Relaxed structures: C2/m In2Si2O7(110) on P21/c ZrO2(110)

3 cells of In2Si2O7(110) on 2 of ZrO2(110), with [1-10] along [001]; the film is strained by +4.2% and −2.4% in the plane and −0.7% along its normal. The learned potential PET-MAD placed the film on the substrate, for up to three pairs of terminations. DFT then relaxed up to 6 Å on each side of the interface, with the rest of the substrate held and the rest of the film rigid, and the same atoms of each slab alone.

The interface (24 In, 164 O, 24 Si and 40 Zr atoms), relaxed in r2SCAN+rVV10:
252
Lattice="5.3182 0 0 -1.6613 14.559 0 0 0 51.2" pbc="T T F"
O 2.781 4.173 6.755
O 0.261 4.269 6.809
O -0.569 11.549 6.809
O 1.95 11.453 6.755
O 3.083 7.166 6.885
O 2.252 14.445 6.885
O 1.305 0.494 7.091
Zr 1.434 2.585 7.128
O 0.474 7.774 7.091
Zr 0.604 9.865 7.128
Zr 1.537 5.926 7.255
Zr 0.707 13.206 7.255
O -0.242 2.266 8.249
O -1.073 9.546 8.249
Zr 4.104 4.085 8.382
Zr 3.273 11.365 8.382
Zr 4.939 0.221 8.536
Zr 4.108 7.501 8.536
O 2.435 2.708 8.779
O 0.057 5.817 8.845
O 1.604 9.987 8.779
O -0.774 13.097 8.845
O 2.694 5.721 8.961
O 1.864 13.001 8.961
O 3.739 0.65 10.309
O 2.908 7.93 10.309
O 1.086 0.74 10.39
O 0.255 8.019 10.39
O 4.097 3.644 10.479
O 3.266 10.924 10.479
Zr 1.443 6.253 10.62
Zr 0.613 13.533 10.62
Zr 2.371 2.401 10.824
Zr 1.54 9.68 10.824
O 1.438 4.216 11.064
O 0.607 11.496 11.064
O -0.305 5.966 11.793
O -1.136 13.246 11.793
Zr 4.959 0.512 12.101
Zr 4.128 7.791 12.101
Zr -0.304 3.964 12.294
Zr -1.135 11.244 12.294
O 2.354 6.591 12.4
O 1.523 13.871 12.4
O 0.927 2.185 12.509
O 0.097 9.465 12.509
O 3.587 2.24 12.562
O 2.756 9.519 12.562
O 3.727 4.419 13.955
O 1.068 4.474 14.008
O 2.897 11.699 13.955
O 0.238 11.753 14.008
O 4.96 0.068 14.117
O 4.129 7.347 14.117
Zr 2.3 2.695 14.223
Zr 1.469 9.974 14.223
Zr 2.355 6.147 14.416
Zr 1.524 13.427 14.416
O 2.301 0.693 14.724
O 1.47 7.972 14.724
O 0.525 2.43 15.431
O -0.305 9.709 15.431
Zr -0.359 4.255 15.74
Zr -1.19 11.535 15.74
Zr 0.526 0.428 15.932
Zr -0.304 7.708 15.932
O 3.184 3.055 16.039
O 2.354 10.335 16.039
O 0.927 5.928 16.147
O 0.097 13.208 16.147
O 3.587 5.983 16.2
O 2.756 13.263 16.2
O 1.899 0.938 17.646
O 4.558 0.883 17.593
O 1.068 8.217 17.646
O 3.727 8.162 17.593
O -0.358 3.811 17.755
O -1.189 11.09 17.755
Zr 2.3 6.438 17.861
Zr 1.469 13.717 17.861
Zr 3.185 2.611 18.054
Zr 2.355 9.89 18.054
O 2.301 4.436 18.363
O 1.47 11.716 18.363
O 0.471 6.17 19.034
O -0.314 13.45 19.04
Zr 0.476 0.707 19.364
Zr -0.371 8.017 19.379
Zr 0.528 4.176 19.548
Zr -0.292 11.437 19.553
O 3.08 6.897 19.715
O 2.346 14.106 19.701
O 1.765 2.36 19.768
O 0.945 9.668 19.789
O 4.428 2.467 19.856
O 3.584 9.738 19.86
O 1.911 4.606 21.168
O 4.518 4.694 21.212
O 3.76 11.937 21.174
O 1.09 12.015 21.262
O 0.538 0.232 21.402
O -0.388 7.554 21.372
Zr 3.118 2.91 21.493
Zr 2.331 10.23 21.575
Zr 3.101 6.4 21.717
Zr 2.42 13.645 21.736
O 3.195 0.924 22.044
O 2.365 8.316 22.267
O 0.419 9.919 22.544
O 1.302 2.62 22.684
Zr 0.43 4.431 22.862
Zr -0.297 11.795 22.921
O 1.474 6.147 22.988
Zr 1.436 0.584 23.177
Zr 0.417 7.944 23.171
O 3.915 3.416 23.33
O 3.063 10.943 23.406
O 1.037 13.401 23.439
O 3.728 13.407 23.509
O 4.171 6.538 23.599
O 0.122 1.007 24.791
O -0.728 8.983 24.831
O 0.31 4.465 24.946
O 0.537 11.32 24.902
In 2.429 12.362 24.995
O 2.574 1.438 25.106
In 4.165 2.795 25.319
O 1.242 7.061 25.286
In 3.26 7.439 25.344
Si -0.309 10.247 25.783
Si 0.557 5.72 25.934
Si 1.242 1.153 25.973
O 3.752 11.125 26.368
O 4.464 6.234 26.572
O 0.531 2.342 26.785
O -0.163 14.4 26.894
O 0.605 9.687 26.979
O 2.257 13.216 27.047
O 1.408 5.124 27.13
O 3.471 3.444 27.297
O 2.972 8.388 27.288
Si 1.064 13.955 27.907
Si 1.72 9.137 28.028
Si 2.345 4.289 28.147
In 3.733 11.932 28.36
In 4.361 7.076 28.513
In 4.923 2.244 28.577
O 3.263 0.741 28.701
O 2.209 10.476 28.843
O 0.883 8.043 28.931
O 0.284 12.856 28.858
O 2.905 5.575 28.999
O 1.441 3.311 29.114
O 0.521 0.858 30.013
O 3.909 3.317 30.011
O -0.032 5.711 30.013
O 3.356 8.17 30.011
O -0.586 10.564 30.013
O 2.802 13.023 30.011
In 2.342 1.871 30.445
In 1.788 6.724 30.445
In 1.235 11.577 30.445
Si 4.401 4.619 30.868
Si 3.847 9.472 30.868
Si 3.293 14.325 30.868
O 3.723 0.55 31.609
O 3.169 5.403 31.609
O 2.615 10.256 31.609
O 0.003 3.976 32.027
O -0.551 8.829 32.027
O -1.104 13.682 32.027
O 2.164 2.552 32.438
O 1.61 7.405 32.438
O 1.056 12.258 32.438
Si 0.932 3.335 33.181
Si 0.378 8.188 33.181
Si -0.176 13.041 33.181
In 3.544 1.231 33.603
In 2.991 6.084 33.603
In 2.437 10.937 33.603
O 0.049 2.241 34.036
O 1.423 4.639 34.037
O -0.505 7.094 34.036
O 0.869 9.492 34.037
O -1.058 11.947 34.036
O 0.315 14.345 34.037
O 2.541 2.348 35.154
O 3.918 4.742 35.156
O 1.988 7.201 35.154
O 3.364 9.595 35.156
O 1.434 12.054 35.154
O 2.81 14.448 35.156
In 0.974 0.903 35.589
In 0.42 5.756 35.589
In -0.134 10.609 35.589
Si 3.033 3.651 36.011
Si 2.479 8.504 36.011
Si 1.925 13.357 36.011
O 1.801 4.435 36.752
O 1.247 9.287 36.752
O 0.693 14.14 36.752
O 3.953 3.008 37.171
O 3.399 7.861 37.171
O 2.846 12.714 37.171
O 0.795 1.584 37.582
O 0.242 6.437 37.582
O -0.312 11.29 37.582
Si 4.882 2.367 38.324
Si 4.328 7.22 38.324
Si 3.774 12.073 38.324
In 2.176 0.263 38.746
In 1.622 5.116 38.746
In 1.069 9.969 38.746
O 3.999 1.273 39.18
O 0.055 3.67 39.18
O 3.445 6.126 39.18
O -0.499 8.523 39.18
O 2.892 10.979 39.18
O -1.053 13.376 39.18
O 2.564 3.763 40.207
O 2.01 8.616 40.207
O 1.456 13.469 40.207
O 1.24 1.334 40.39
O 0.687 6.187 40.39
O 0.133 11.04 40.39
In 4.356 4.788 40.726
In 3.802 9.641 40.726
In 3.248 14.494 40.726
Si 1.722 2.707 41.139
Si 1.168 7.56 41.139
Si 0.615 12.413 41.139
O 0.437 3.453 41.816
O -0.117 8.306 41.816
O -0.671 13.159 41.816
O 2.745 2.31 42.329
O 2.191 7.163 42.329
O 1.637 12.016 42.329
O 4.54 0.428 42.788
O 3.987 5.281 42.788
O 3.433 10.134 42.788
Si 3.426 1.427 43.523
Si 2.872 6.28 43.523
Si 2.318 11.133 43.523
In 0.135 4.078 43.778
In -0.419 8.931 43.778
In -0.973 13.784 43.778
O 2.267 0.506 44.225
O 1.713 5.359 44.225
O 1.16 10.212 44.225
O 4.29 2.478 44.438
O 3.737 7.331 44.438
O 3.183 12.184 44.438

The strained slab of C2/m In2Si2O7(110) alone (24 In, 84 O and 24 Si atoms), relaxed in r2SCAN+rVV10:
132
Lattice="5.3182 0 0 -1.6613 14.559 0 0 0 33.6" pbc="T T F"
O -0.333 4.532 6.968
O -0.887 9.385 6.968
O -1.441 14.238 6.969
O 2.258 1.642 7.19
O 1.705 6.494 7.19
O 1.151 11.348 7.191
In 3.827 2.933 7.614
In 3.273 7.786 7.614
In 2.719 12.639 7.614
Si 1.087 0.73 7.883
Si 0.533 5.583 7.883
Si -0.021 10.436 7.883
O -0.026 1.737 8.612
O -0.58 6.59 8.612
O -1.134 11.443 8.612
O 1.194 4.7 9.087
O 0.64 9.553 9.087
O 0.086 14.406 9.087
O 3.515 3.554 9.575
O 2.961 8.407 9.575
O 2.407 13.26 9.575
Si 2.233 4.303 10.261
Si 1.679 9.156 10.261
Si 1.126 14.009 10.261
In 4.924 2.225 10.669
In 4.37 7.079 10.669
In 3.816 11.931 10.669
O 3.279 0.819 11.011
O 2.725 5.672 11.011
O 2.171 10.525 11.011
O 1.396 3.247 11.2
O 0.842 8.1 11.2
O 0.288 12.953 11.2
O 0.517 0.877 12.217
O 3.905 3.336 12.215
O -0.037 5.73 12.217
O 3.351 8.189 12.215
O -0.59 10.583 12.217
O 2.797 13.042 12.215
In 2.338 1.891 12.65
In 1.784 6.744 12.65
In 1.23 11.597 12.65
Si 4.396 4.638 13.072
Si 3.843 9.491 13.072
Si 3.289 14.344 13.072
O 3.719 0.569 13.813
O 3.165 5.422 13.813
O 2.611 10.275 13.813
O -0.001 3.995 14.232
O -0.555 8.848 14.232
O -1.109 13.701 14.232
O 2.159 2.572 14.643
O 1.605 7.425 14.643
O 1.052 12.278 14.643
Si 0.927 3.354 15.385
Si 0.374 8.207 15.385
Si -0.18 13.06 15.385
In 3.54 1.25 15.807
In 2.986 6.103 15.807
In 2.432 10.956 15.807
O 0.045 2.26 16.241
O 1.419 4.658 16.241
O -0.509 7.113 16.241
O 0.865 9.511 16.241
O -1.063 11.966 16.241
O 0.311 14.364 16.241
O 2.537 2.368 17.358
O 3.913 4.762 17.36
O 1.983 7.221 17.358
O 3.36 9.615 17.36
O 1.429 12.074 17.358
O 2.806 14.468 17.36
In 0.97 0.922 17.793
In 0.416 5.775 17.793
In -0.138 10.628 17.793
Si 3.028 3.67 18.216
Si 2.475 8.523 18.216
Si 1.921 13.376 18.216
O 1.796 4.454 18.956
O 1.243 9.307 18.956
O 0.689 14.16 18.956
O 3.949 3.027 19.375
O 3.395 7.88 19.375
O 2.841 12.733 19.375
O 0.791 1.603 19.786
O 0.237 6.457 19.786
O -0.316 11.309 19.786
Si 4.877 2.386 20.529
Si 4.324 7.239 20.529
Si 3.77 12.092 20.529
In 2.172 0.282 20.95
In 1.618 5.135 20.95
In 1.064 9.988 20.95
O 3.995 1.292 21.384
O 0.05 3.69 21.385
O 3.441 6.145 21.384
O -0.503 8.543 21.385
O 2.887 10.998 21.384
O -1.057 13.396 21.385
O 2.559 3.782 22.412
O 2.006 8.635 22.412
O 1.452 13.488 22.412
O 1.236 1.354 22.594
O 0.682 6.207 22.594
O 0.128 11.06 22.594
In 4.351 4.807 22.93
In 3.797 9.66 22.93
In 3.243 14.513 22.93
Si 1.718 2.726 23.343
Si 1.164 7.579 23.343
Si 0.61 12.432 23.343
O 0.433 3.472 24.021
O -0.121 8.325 24.021
O -0.675 13.178 24.021
O 2.741 2.33 24.534
O 2.187 7.183 24.534
O 1.633 12.036 24.534
O 4.536 0.447 24.992
O 3.982 5.3 24.992
O 3.429 10.153 24.992
Si 3.421 1.447 25.727
Si 2.868 6.3 25.727
Si 2.314 11.153 25.727
In 0.13 4.098 25.982
In -0.423 8.951 25.982
In -0.977 13.804 25.982
O 2.263 0.525 26.43
O 1.709 5.378 26.43
O 1.155 10.231 26.43
O 4.286 2.497 26.642
O 3.732 7.35 26.642
O 3.178 12.203 26.642
